Relaxed crystal structures

Rb2U2O7 (P21/c), relaxed in r2SCAN:
{"group": "P2_1/c", "cell": {"a": 7.382, "b": 8.045, "c": 6.99, "beta": 108.72}, "sites": [["Rb", "4e", 0.4932, 0.1195, 0.2268], ["U", "4e", 0.0067, 0.6217, 0.7776], ["O", "2a", 0, 0, 0], ["O", "4e", 0.0153, 0.6387, 0.1092], ["O", "4e", 0.2587, 0.1371, 0.8087], ["O", "4e", 0.2729, 0.6193, 0.8665]]}

Tl2UO4 (Cmce), relaxed in r2SCAN:
{"group": "Cmce", "cell": {"a": 5.961, "b": 16.087, "c": 5.698}, "sites": [["U", "4a", 0, 0, 0], ["Tl", "8f", 0, 0.3355, -0.0503], ["O", "8e", 0.25, 0.0497, 0.25], ["O", "8f", 0, 0.1047, 0.8495]]}

Rb4PbU3O12 (Im-3m), relaxed in r2SCAN:
{"group": "Im-3m", "cell": {"a": 8.787}, "sites": [["Pb", "2a", 0, 0, 0], ["U", "6b", 0, 0.5, 0.5], ["Rb", "8c", 0.25, 0.25, 0.25], ["O", "12d", 0.25, 0, 0.5], ["O", "12e", 0.2806, 0, 0]]}

Ag2U2O7 (Imma), relaxed in r2SCAN:
{"group": "Imma", "cell": {"a": 8.068, "b": 11.338, "c": 7.47}, "sites": [["Ag", "4a", 0, 0, 0], ["Ag", "4d", 0.25, 0.25, 0.75], ["U", "4b", 0, 0, 0.5], ["U", "4c", 0.25, 0.25, 0.25], ["O", "4e", 0, 0.25, 0.1688], ["O", "8h", 0, 0.4294, 0.7313], ["O", "16j", 0.2012, 0.3756, 0.4408]]}
